Relaxed surfaces of Ti5Ga2C3 (R-3m)

Miller indices refer to the conventional cell with roughly a = 3.1 Å, c = 47.7 Å. A slab's termination, or an adsorbate's site, needn't be the most stable one. Unless it was free, the lattice is the bulk crystal's, which may come from another functional.

A (0001) slab with H added as an adsorbate (C12Ga8HTi20), relaxed in r2SCAN with the first 20 atoms held:
41
Lattice="6.1486 0 0 -3.0743 5.3248 0 0 0 28.3165" pbc="T T F"
Ga 0 0 6.147
Ga 3.074 0 6.147
Ga -1.537 2.662 6.147
Ga 1.537 2.662 6.147
Ti 1.537 0.887 8.303
Ti 4.611 0.887 8.303
Ti 0 3.55 8.303
Ti 3.074 3.55 8.303
C 0 1.775 9.387
C 3.074 1.775 9.387
C -1.537 4.437 9.387
C 1.537 4.437 9.387
Ti 0 0 10.67
Ti 3.074 0 10.67
Ti -1.537 2.662 10.67
Ti 1.537 2.662 10.67
C 1.537 0.887 11.965
C 4.611 0.887 11.965
C 0 3.55 11.965
C 3.074 3.55 11.965
Ti 0 1.775 13.029
Ti 3.075 1.775 13.029
Ti -1.537 4.438 13.03
Ti 1.537 4.438 13.029
Ga -0.001 0.005 15.244
Ga 3.083 0.005 15.244
Ga -1.533 2.659 15.244
Ga 1.541 2.665 15.248
Ti -0.004 1.773 17.436
Ti 3.093 1.773 17.435
Ti -1.53 4.442 17.425
Ti 1.544 4.454 17.435
C 1.545 0.897 18.585
C 4.619 0.892 18.616
C 0.012 3.552 18.585
C 3.078 3.552 18.585
Ti -1.53 2.696 19.713
Ti 1.545 2.667 19.685
Ti -3.041 5.315 19.713
Ti -0.018 5.315 19.713
H -1.53 4.442 20.699

A (0001) slab with H added as an adsorbate (C12Ga8HTi20), relaxed in r2SCAN with the first 20 atoms held:
41
Lattice="6.1486 0 0 -3.0743 5.3248 0 0 0 28.3165" pbc="T T F"
Ga 0 0 6.147
Ga 3.074 0 6.147
Ga -1.537 2.662 6.147
Ga 1.537 2.662 6.147
Ti 1.537 0.887 8.303
Ti 4.611 0.887 8.303
Ti 0 3.55 8.303
Ti 3.074 3.55 8.303
C 0 1.775 9.387
C 3.074 1.775 9.387
C -1.537 4.437 9.387
C 1.537 4.437 9.387
Ti 0 0 10.67
Ti 3.074 0 10.67
Ti -1.537 2.662 10.67
Ti 1.537 2.662 10.67
C 1.537 0.887 11.965
C 4.611 0.887 11.965
C 0 3.55 11.965
C 3.074 3.55 11.965
Ti 0 1.775 13.031
Ti 3.074 1.775 13.031
Ti -1.537 4.437 13.031
Ti 1.537 4.437 13.026
Ga -1.537 2.662 15.232
Ga 1.537 2.684 15.25
Ga 0.019 5.314 15.25
Ga 3.055 5.314 15.25
Ti -0.018 1.785 17.426
Ti 3.092 1.785 17.426
Ti -1.537 4.417 17.426
Ti 1.537 4.437 17.464
C 1.537 0.887 18.472
C 4.611 0.88 18.635
C 0.006 3.554 18.635
C 3.068 3.554 18.635
Ti 0.07 0.041 19.708
Ti 3.004 0.041 19.708
Ti 1.537 2.581 19.708
Ti -1.537 2.662 19.722
H 1.537 0.887 20.859

A (0001) slab with Cl added as an adsorbate (C12ClGa8Ti20), relaxed in r2SCAN with the first 20 atoms held:
41
Lattice="6.1486 0 0 -3.0743 5.3248 0 0 0 28.3165" pbc="T T F"
Ga 0 0 6.147
Ga 3.074 0 6.147
Ga -1.537 2.662 6.147
Ga 1.537 2.662 6.147
Ti 1.537 0.887 8.303
Ti 4.611 0.887 8.303
Ti 0 3.55 8.303
Ti 3.074 3.55 8.303
C 0 1.775 9.387
C 3.074 1.775 9.387
C -1.537 4.437 9.387
C 1.537 4.437 9.387
Ti 0 0 10.67
Ti 3.074 0 10.67
Ti -1.537 2.662 10.67
Ti 1.537 2.662 10.67
C 1.537 0.887 11.965
C 4.611 0.887 11.965
C 0 3.55 11.965
C 3.074 3.55 11.965
Ti -0.001 1.775 13.03
Ti 3.075 1.775 13.03
Ti -1.537 4.437 13.03
Ti 1.537 4.437 13.027
Ga 1.537 2.673 15.242
Ga 4.611 2.662 15.24
Ga 0.009 5.319 15.242
Ga 3.065 5.319 15.242
Ti 0.007 1.77 17.418
Ti 3.066 1.77 17.419
Ti -1.538 4.445 17.418
Ti 1.537 4.437 17.442
C 1.536 0.887 18.557
C 4.611 0.886 18.598
C 0.001 3.55 18.598
C 3.073 3.55 18.598
Ti 0.022 0.012 19.711
Ti 3.051 0.012 19.711
Ti 1.536 2.636 19.711
Ti -1.538 2.662 19.668
Cl 1.537 4.437 21.48

A (0001) slab with Cl added as an adsorbate (C12ClGa8Ti20), relaxed in r2SCAN with the first 20 atoms held:
41
Lattice="6.1486 0 0 -3.0743 5.3248 0 0 0 28.3165" pbc="T T F"
Ga 0 0 6.147
Ga 3.074 0 6.147
Ga -1.537 2.662 6.147
Ga 1.537 2.662 6.147
Ti 1.537 0.887 8.303
Ti 4.611 0.887 8.303
Ti 0 3.55 8.303
Ti 3.074 3.55 8.303
C 0 1.775 9.387
C 3.074 1.775 9.387
C -1.537 4.437 9.387
C 1.537 4.437 9.387
Ti 0 0 10.67
Ti 3.074 0 10.67
Ti -1.537 2.662 10.67
Ti 1.537 2.662 10.67
C 1.537 0.887 11.965
C 4.611 0.887 11.965
C 0 3.55 11.965
C 3.074 3.55 11.965
Ti 0 1.775 13.03
Ti 3.074 1.775 13.03
Ti -1.537 4.437 13.03
Ti 1.537 4.437 13.028
Ga -1.537 2.662 15.237
Ga 1.537 2.676 15.248
Ga 0.012 5.318 15.248
Ga 3.063 5.318 15.248
Ti -0.004 1.777 17.432
Ti 3.079 1.777 17.432
Ti -1.537 4.432 17.432
Ti 1.537 4.437 17.456
C 1.537 0.887 18.539
C 4.611 0.892 18.613
C -0.004 3.548 18.613
C 3.078 3.548 18.613
Ti 0.008 0.005 19.712
Ti 3.066 0.005 19.712
Ti -1.537 2.662 19.668
Ti 1.537 2.653 19.712
Cl 1.537 0.887 21.531

A (0001) slab with OH added as an adsorbate (C12Ga8HOTi20), relaxed in r2SCAN with the first 20 atoms held:
42
Lattice="6.1486 0 0 -3.0743 5.3248 0 0 0 28.3165" pbc="T T F"
Ga 0 0 6.147
Ga 3.074 0 6.147
Ga -1.537 2.662 6.147
Ga 1.537 2.662 6.147
Ti 1.537 0.887 8.303
Ti 4.611 0.887 8.303
Ti 0 3.55 8.303
Ti 3.074 3.55 8.303
C 0 1.775 9.387
C 3.074 1.775 9.387
C -1.537 4.437 9.387
C 1.537 4.437 9.387
Ti 0 0 10.67
Ti 3.074 0 10.67
Ti -1.537 2.662 10.67
Ti 1.537 2.662 10.67
C 1.537 0.887 11.965
C 4.611 0.887 11.965
C 0 3.55 11.965
C 3.074 3.55 11.965
Ti 0 1.775 13.03
Ti 3.074 1.775 13.03
Ti -1.537 4.437 13.031
Ti 1.537 4.437 13.03
Ga 3.084 0.006 15.243
Ga 6.139 0.007 15.243
Ga 1.537 2.663 15.249
Ga 4.612 2.652 15.243
Ti -0.017 1.767 17.435
Ti 3.09 1.767 17.435
Ti -1.537 4.439 17.418
Ti 1.537 4.458 17.435
C 1.537 0.886 18.579
C 4.611 0.889 18.617
C -0.003 3.553 18.579
C 3.076 3.553 18.579
Ti -1.538 2.696 19.738
Ti 1.537 2.664 19.663
Ti -3.047 5.311 19.738
Ti -0.028 5.311 19.738
O -1.537 4.439 20.977
H -1.537 4.44 21.937

A (0001) slab with OH added as an adsorbate (C12Ga8HOTi20), relaxed in r2SCAN with the first 20 atoms held:
42
Lattice="6.1486 0 0 -3.0743 5.3248 0 0 0 28.3165" pbc="T T F"
Ga 0 0 6.147
Ga 3.074 0 6.147
Ga -1.537 2.662 6.147
Ga 1.537 2.662 6.147
Ti 1.537 0.887 8.303
Ti 4.611 0.887 8.303
Ti 0 3.55 8.303
Ti 3.074 3.55 8.303
C 0 1.775 9.387
C 3.074 1.775 9.387
C -1.537 4.437 9.387
C 1.537 4.437 9.387
Ti 0 0 10.67
Ti 3.074 0 10.67
Ti -1.537 2.662 10.67
Ti 1.537 2.662 10.67
C 1.537 0.887 11.965
C 4.611 0.887 11.965
C 0 3.55 11.965
C 3.074 3.55 11.965
Ti -0.001 1.775 13.032
Ti 3.074 1.775 13.032
Ti -1.537 4.437 13.032
Ti 1.537 4.437 13.025
Ga 1.534 2.7 15.248
Ga 4.609 2.664 15.229
Ga 0.028 5.306 15.249
Ga 3.04 5.307 15.249
Ti -0.013 1.781 17.421
Ti 3.077 1.781 17.421
Ti -1.542 4.428 17.423
Ti 1.532 4.438 17.489
C 1.532 0.889 18.482
C 4.606 0.898 18.608
C -0.014 3.546 18.612
C 3.077 3.546 18.613
Ti 0.034 0.026 19.735
Ti 3.03 0.025 19.735
Ti 1.531 2.616 19.736
Ti 4.607 2.66 19.667
O 1.533 0.879 21.018
H 1.534 0.878 21.981

A (0001) slab with CGa2Ti2 beyond the crystal's formula (C4Ga4Ti7), relaxed in r2SCAN:
15
Lattice="3.0743 0 0 -1.5372 2.6624 0 0 0 37.1685" pbc="T T F"
Ga 0 0 7.393
Ti 0 1.775 9.53
C 1.537 0.887 10.693
Ti 0 0 11.826
Ga 0 1.775 14.018
Ti 0 0 16.22
C 1.537 0.887 17.291
Ti 0 1.775 18.584
C 0 0 19.878
Ti 1.537 0.887 20.949
Ga 0 1.775 23.15
Ti 1.537 0.887 25.342
C 0 0 26.475
Ti 0 1.775 27.639
Ga 1.537 0.887 29.775

A (0001) slab with C2Ga2Ti3 beyond the crystal's formula (C5Ga4Ti8), relaxed in r2SCAN:
17
Lattice="3.0743 0 0 -1.5372 2.6624 0 0 0 39.6457" pbc="T T F"
Ga 0 0 7.402
Ti 1.537 0.887 9.554
C 0 1.775 10.64
Ti 0 0 11.921
C 1.537 0.887 13.224
Ti 0 1.775 14.289
Ga 0 0 16.496
Ti 0 1.775 18.679
C 1.537 0.887 19.823
Ti 0 0 20.967
Ga 0 1.775 23.15
Ti 0 0 25.357
C 1.537 0.887 26.422
Ti 0 1.775 27.725
C 0 0 29.005
Ti 1.537 0.887 30.091
Ga 0 1.775 32.243

A (0001) slab with Ti beyond the crystal's formula (C3Ga2Ti6), relaxed in r2SCAN:
11
Lattice="3.0743 0 0 -1.5372 2.6624 0 0 0 30.5047" pbc="T T F"
Ti 0 0 7.451
C 1.537 0.887 8.563
Ti 0 1.775 9.726
Ga 0 0 11.916
Ti 0 1.775 14.112
C 1.537 0.887 15.252
Ti 0 0 16.393
Ga 0 1.775 18.588
Ti 0 0 20.779
C 1.537 0.887 21.942
Ti 0 1.775 23.054
